Relaxed structures: Cmcm YGe(010) on Fm-3m K2Te(111)

7 cells of YGe(010) on 4 of K2Te(111), with [101] along [10-1]; the film is strained by +1.6% and −4.5% in the plane and +0.6% along its normal. The learned potential PET-MAD placed the film on the substrate, for up to three pairs of terminations. DFT then relaxed up to 6 Å on each side of the interface, with the rest of the substrate held and the rest of the film rigid, and the same atoms of each slab alone.

The interface (42 Ge, 32 K, 16 Te and 42 Y atoms), relaxed in r2SCAN+rVV10:
132
Lattice="5.7496 0 0 0 19.9171 0 0 0 48" pbc="T T F"
K 5.748 3.322 7.306
K 2.874 8.302 7.306
K 5.748 13.281 7.306
K 2.874 18.26 7.306
Te 0 0.001 8.412
Te 2.875 4.98 8.412
Te 0 9.959 8.412
Te 2.875 14.938 8.412
K 2.883 1.669 9.625
K 0.008 6.648 9.625
K 2.883 11.627 9.625
K 0.008 16.607 9.625
K 0 0 11.959
K 2.875 4.979 11.959
K 0 9.959 11.959
K 2.875 14.938 11.959
Te 2.875 1.66 13.133
Te 0 6.639 13.133
Te 2.875 11.618 13.133
Te 0 16.598 13.133
K 0 3.32 14.306
K 2.875 8.299 14.306
K 0 13.278 14.306
K 2.875 18.257 14.306
K 2.875 1.66 16.654
K 0 6.639 16.654
K 2.875 11.618 16.654
K 0 16.598 16.654
Te 0 3.32 17.827
Te 2.875 8.299 17.827
Te 0 13.278 17.827
Te 2.875 18.257 17.827
K 0 0 19.001
K 2.875 4.979 19.001
K 0 9.959 19.001
K 2.875 14.938 19.001
K 2.792 18.267 21.273
K 2.987 8.233 21.38
K 5.636 13.251 21.427
K 0.069 3.344 21.472
Te 5.726 0.034 22.312
Te 0.12 9.946 22.341
Te 2.986 4.834 22.821
Te 2.589 15.014 22.776
K 2.893 1.382 23.387
K 5.441 16.871 23.477
K 2.958 11.475 23.596
K 0.175 6.741 23.697
Y 2.162 15.387 25.879
Y 2.97 4.263 26.006
Ge 0.113 4.202 26.502
Ge 0.842 18.036 26.527
Ge 3.384 1.41 26.619
Ge 2.489 7.023 26.629
Ge 4.995 15.95 26.633
Ge 5.07 9.889 26.7
Ge 2.145 12.735 26.697
Y 0.511 1.244 26.821
Y 2.21 9.864 27.01
Y 5.007 12.784 26.963
Y 3.668 18.526 26.998
Y 5.375 7.04 27.118
Y 0.145 4.137 29.406
Y 4.243 15.535 29.449
Y 0.916 18.311 29.442
Y 3.403 1.347 29.465
Y 2.585 6.974 29.492
Y 5.072 9.856 29.527
Y 1.863 12.712 29.505
Ge 0.538 1.29 30.07
Ge 5.465 6.978 30.138
Ge 2.202 9.841 30.139
Ge 4.722 12.717 30.103
Ge 3.801 18.386 30.106
Ge 3.015 4.158 30.16
Ge 1.385 15.529 30.172
Ge 1.784 2.73 31.901
Ge 4.248 5.575 31.901
Ge 0.963 8.421 31.901
Ge 3.427 11.266 31.901
Ge 0.142 14.111 31.901
Ge 2.606 16.956 31.901
Ge 5.07 19.802 31.901
Y 4.659 2.729 32.49
Y 1.373 5.574 32.49
Y 3.837 8.42 32.49
Y 0.552 11.265 32.49
Y 3.016 14.11 32.49
Y 5.48 16.956 32.49
Y 2.195 19.801 32.49
Y 1.783 2.73 34.876
Y 4.247 5.576 34.876
Y 0.961 8.421 34.876
Y 3.425 11.266 34.876
Y 0.14 14.112 34.876
Y 2.604 16.957 34.876
Y 5.068 19.802 34.876
Ge 4.658 2.731 35.467
Ge 1.372 5.577 35.467
Ge 3.836 8.422 35.467
Ge 0.551 11.267 35.467
Ge 3.015 14.113 35.467
Ge 5.479 16.958 35.467
Ge 2.194 19.803 35.467
Ge 3.428 1.307 37.244
Ge 0.143 4.152 37.244
Ge 2.607 6.997 37.244
Ge 5.071 9.843 37.244
Ge 1.786 12.688 37.244
Ge 4.25 15.533 37.244
Ge 0.964 18.378 37.244
Y 0.552 1.304 37.861
Y 3.016 4.149 37.861
Y 5.48 6.994 37.861
Y 2.195 9.84 37.861
Y 4.659 12.685 37.861
Y 1.373 15.53 37.861
Y 3.838 18.375 37.861
Y 3.421 1.301 40.444
Y 0.136 4.146 40.444
Y 2.6 6.992 40.444
Y 5.064 9.837 40.444
Y 1.778 12.682 40.444
Y 4.242 15.527 40.444
Y 0.957 18.373 40.444
Ge 0.545 1.301 40.706
Ge 3.01 4.146 40.706
Ge 5.474 6.991 40.706
Ge 2.188 9.837 40.706
Ge 4.652 12.682 40.706
Ge 1.367 15.527 40.706
Ge 3.831 18.372 40.706

The strained slab of Cmcm YGe(010) alone (42 Ge and 42 Y atoms), relaxed in r2SCAN+rVV10:
84
Lattice="5.7496 0 0 0 19.9171 0 0 0 28" pbc="T T F"
Ge 3.433 1.313 6.968
Ge 0.148 4.159 6.966
Ge 2.607 7.002 6.965
Ge 5.066 9.846 6.966
Ge 1.781 12.691 6.967
Ge 4.247 15.537 6.968
Ge 0.965 18.383 6.968
Y 0.558 1.312 7.224
Y 3.022 4.157 7.224
Y 5.481 7.002 7.224
Y 2.192 9.847 7.224
Y 4.657 12.692 7.223
Y 1.373 15.538 7.223
Y 3.84 18.384 7.223
Y 3.43 1.312 9.81
Y 0.145 4.158 9.81
Y 2.608 7.003 9.81
Y 5.071 9.848 9.81
Y 1.786 12.694 9.81
Y 4.25 15.539 9.81
Y 0.965 18.384 9.81
Ge 0.555 1.312 10.448
Ge 3.019 4.158 10.447
Ge 5.483 7.003 10.447
Ge 2.197 9.848 10.447
Ge 4.661 12.694 10.448
Ge 1.376 15.539 10.448
Ge 3.84 18.384 10.448
Ge 1.786 2.736 12.221
Ge 4.25 5.582 12.221
Ge 0.965 8.427 12.221
Ge 3.429 11.272 12.221
Ge 0.143 14.117 12.221
Ge 2.608 16.963 12.221
Ge 5.072 19.808 12.221
Y 4.661 2.736 12.811
Y 1.375 5.581 12.811
Y 3.839 8.426 12.811
Y 0.554 11.271 12.811
Y 3.018 14.117 12.811
Y 5.482 16.962 12.811
Y 2.196 19.807 12.811
Y 1.785 2.737 15.196
Y 4.249 5.582 15.196
Y 0.963 8.427 15.196
Y 3.427 11.273 15.196
Y 0.142 14.118 15.196
Y 2.606 16.963 15.196
Y 5.07 19.808 15.196
Ge 4.66 2.738 15.787
Ge 1.374 5.583 15.787
Ge 3.838 8.428 15.787
Ge 0.553 11.274 15.787
Ge 3.017 14.119 15.787
Ge 5.481 16.964 15.787
Ge 2.196 19.809 15.787
Ge 3.43 1.313 17.565
Ge 0.145 4.158 17.565
Ge 2.609 7.004 17.565
Ge 5.073 9.849 17.565
Ge 1.787 12.694 17.565
Ge 4.252 15.54 17.565
Ge 0.966 18.385 17.565
Y 0.554 1.31 18.181
Y 3.018 4.155 18.181
Y 5.482 7.001 18.181
Y 2.197 9.846 18.181
Y 4.661 12.691 18.181
Y 1.375 15.537 18.181
Y 3.839 18.382 18.181
Y 3.423 1.307 20.764
Y 0.138 4.153 20.764
Y 2.602 6.998 20.764
Y 5.066 9.843 20.764
Y 1.78 12.689 20.764
Y 4.244 15.534 20.764
Y 0.959 18.379 20.764
Ge 0.547 1.307 21.027
Ge 3.011 4.152 21.027
Ge 5.476 6.998 21.027
Ge 2.19 9.843 21.027
Ge 4.654 12.688 21.027
Ge 1.369 15.534 21.027
Ge 3.833 18.379 21.027

The interface (42 Ge, 32 K, 16 Te and 42 Y atoms), relaxed in r2SCAN+rVV10:
132
Lattice="5.7496 0 0 0 19.9171 0 0 0 46.08" pbc="T T F"
K 5.748 3.322 6.993
K 2.874 8.302 6.993
K 5.748 13.281 6.993
K 2.874 18.26 6.993
Te 0 0.001 8.098
Te 2.875 4.98 8.098
Te 0 9.959 8.098
Te 2.875 14.938 8.098
K 2.883 1.669 9.312
K 0.008 6.648 9.312
K 2.883 11.627 9.312
K 0.008 16.607 9.312
K 0 0 11.646
K 2.875 4.979 11.646
K 0 9.959 11.646
K 2.875 14.938 11.646
Te 2.875 1.66 12.819
Te 0 6.639 12.819
Te 2.875 11.618 12.819
Te 0 16.598 12.819
K 0 3.32 13.993
K 2.875 8.299 13.993
K 0 13.278 13.993
K 2.875 18.257 13.993
K 2.875 1.66 16.34
K 0 6.639 16.34
K 2.875 11.618 16.34
K 0 16.598 16.34
Te 0 3.32 17.514
Te 2.875 8.299 17.514
Te 0 13.278 17.514
Te 2.875 18.257 17.514
K 0 0 18.687
K 2.875 4.979 18.687
K 0 9.959 18.687
K 2.875 14.938 18.687
K 5.64 3.353 20.9
K 3.106 8.259 21.047
K 2.607 18.318 21.032
K 0.172 13.267 21.057
Te 2.888 5.007 22.103
Te 2.926 14.89 22.225
Te 5.271 0.221 22.251
Te 0.392 9.81 22.451
K 3.357 11.545 22.667
K 5.521 16.796 22.69
K 2.475 1.814 22.825
K 0.071 6.427 22.794
Y 2.736 5.372 25.408
Y 5.111 8.374 25.53
Y 4.21 14.014 25.486
Y 3.698 19.599 25.506
Y 0.217 2.54 25.575
Y 1.671 11.059 25.559
Y 1.228 16.776 25.665
Ge 5.597 5.437 26.001
Ge 2.252 8.227 26.025
Ge 1.36 13.923 26.021
Ge 3.109 2.533 26.05
Ge 4.563 11.173 26.054
Ge 4.069 16.812 26.056
Ge 0.81 19.618 26.061
Ge 1.925 1.144 27.893
Ge 4.352 4 27.857
Ge 1.042 6.833 27.857
Ge 3.445 9.68 27.872
Ge 0.156 12.532 27.868
Ge 2.715 15.357 27.92
Ge 5.255 18.227 27.895
Y 1.478 3.994 28.446
Y 3.917 6.838 28.438
Y 4.792 1.15 28.459
Y 0.579 9.675 28.463
Y 3.042 12.525 28.469
Y 5.585 15.372 28.479
Y 2.373 18.224 28.483
Y 1.877 1.147 30.842
Y 4.341 3.993 30.842
Y 1.056 6.838 30.842
Y 3.52 9.683 30.842
Y 0.234 12.529 30.842
Y 2.699 15.374 30.842
Y 5.163 18.219 30.842
Ge 4.752 1.148 31.433
Ge 1.467 3.994 31.433
Ge 3.931 6.839 31.433
Ge 0.645 9.684 31.433
Ge 3.109 12.529 31.433
Ge 5.573 15.375 31.433
Ge 2.288 18.22 31.433
Ge 0.236 2.57 33.24
Ge 2.7 5.415 33.24
Ge 5.164 8.26 33.24
Ge 1.879 11.105 33.24
Ge 4.343 13.951 33.24
Ge 1.057 16.796 33.24
Ge 3.521 19.641 33.24
Y 3.11 2.569 33.83
Y 5.574 5.414 33.83
Y 2.289 8.259 33.83
Y 4.753 11.105 33.83
Y 1.468 13.95 33.83
Y 3.932 16.795 33.83
Y 0.646 19.641 33.83
Y 0.233 2.571 36.193
Y 2.697 5.416 36.193
Y 5.161 8.261 36.193
Y 1.876 11.107 36.193
Y 4.34 13.952 36.193
Y 1.055 16.797 36.193
Y 3.519 19.642 36.193
Ge 3.105 2.573 36.805
Ge 5.569 5.418 36.805
Ge 2.284 8.263 36.805
Ge 4.748 11.108 36.805
Ge 1.462 13.954 36.805
Ge 3.926 16.799 36.805
Ge 0.641 19.644 36.805
Ge 1.872 1.147 38.628
Ge 4.336 3.993 38.628
Ge 1.051 6.838 38.628
Ge 3.515 9.683 38.628
Ge 0.229 12.528 38.628
Ge 2.693 15.374 38.628
Ge 5.157 18.219 38.628
Y 4.746 1.148 39.095
Y 1.46 3.993 39.095
Y 3.925 6.838 39.095
Y 0.639 9.684 39.095
Y 3.103 12.529 39.095
Y 5.567 15.374 39.095
Y 2.282 18.219 39.095

The strained slab of Cmcm YGe(010) alone (42 Ge and 42 Y atoms), relaxed in r2SCAN+rVV10:
84
Lattice="5.7496 0 0 0 19.9171 0 0 0 26.88" pbc="T T F"
Y 0.234 2.578 6.674
Y 2.698 5.423 6.674
Y 5.162 8.269 6.674
Y 1.877 11.114 6.674
Y 4.341 13.959 6.674
Y 1.056 16.805 6.674
Y 3.52 19.65 6.674
Ge 3.109 2.578 7.13
Ge 5.573 5.423 7.13
Ge 2.288 8.269 7.13
Ge 4.752 11.114 7.13
Ge 1.466 13.959 7.13
Ge 3.93 16.805 7.13
Ge 0.645 19.65 7.13
Ge 1.878 1.154 8.98
Ge 4.342 4 8.98
Ge 1.056 6.845 8.98
Ge 3.52 9.69 8.98
Ge 0.235 12.536 8.98
Ge 2.699 15.381 8.98
Ge 5.163 18.226 8.98
Y 4.752 1.155 9.567
Y 1.467 4 9.567
Y 3.931 6.845 9.567
Y 0.646 9.691 9.567
Y 3.11 12.536 9.567
Y 5.574 15.381 9.567
Y 2.288 18.226 9.567
Y 1.879 1.154 11.945
Y 4.343 3.999 11.945
Y 1.057 6.844 11.945
Y 3.521 9.69 11.945
Y 0.236 12.535 11.945
Y 2.7 15.38 11.945
Y 5.164 18.225 11.945
Ge 4.753 1.155 12.536
Ge 1.468 4 12.536
Ge 3.932 6.845 12.536
Ge 0.647 9.69 12.536
Ge 3.111 12.536 12.536
Ge 5.575 15.381 12.536
Ge 2.289 18.226 12.536
Ge 0.237 2.576 14.343
Ge 2.701 5.421 14.343
Ge 5.165 8.266 14.343
Ge 1.88 11.112 14.343
Ge 4.344 13.957 14.343
Ge 1.059 16.802 14.343
Ge 3.523 19.648 14.343
Y 3.112 2.575 14.933
Y 5.576 5.42 14.933
Y 2.29 8.266 14.933
Y 4.754 11.111 14.933
Y 1.469 13.956 14.933
Y 3.933 16.802 14.933
Y 0.648 19.647 14.933
Y 0.235 2.577 17.296
Y 2.699 5.422 17.296
Y 5.163 8.267 17.296
Y 1.877 11.113 17.296
Y 4.341 13.958 17.296
Y 1.056 16.803 17.296
Y 3.52 19.649 17.296
Ge 3.106 2.579 17.909
Ge 5.57 5.424 17.909
Ge 2.285 8.269 17.909
Ge 4.749 11.115 17.909
Ge 1.464 13.96 17.909
Ge 3.928 16.805 17.909
Ge 0.642 19.651 17.909
Ge 1.873 1.153 19.731
Ge 4.337 3.999 19.731
Ge 1.052 6.844 19.731
Ge 3.516 9.689 19.731
Ge 0.231 12.535 19.731
Ge 2.695 15.38 19.731
Ge 5.159 18.225 19.731
Y 4.747 1.154 20.198
Y 1.462 3.999 20.198
Y 3.926 6.844 20.198
Y 0.64 9.69 20.198
Y 3.104 12.535 20.198
Y 5.569 15.38 20.198
Y 2.283 18.226 20.198
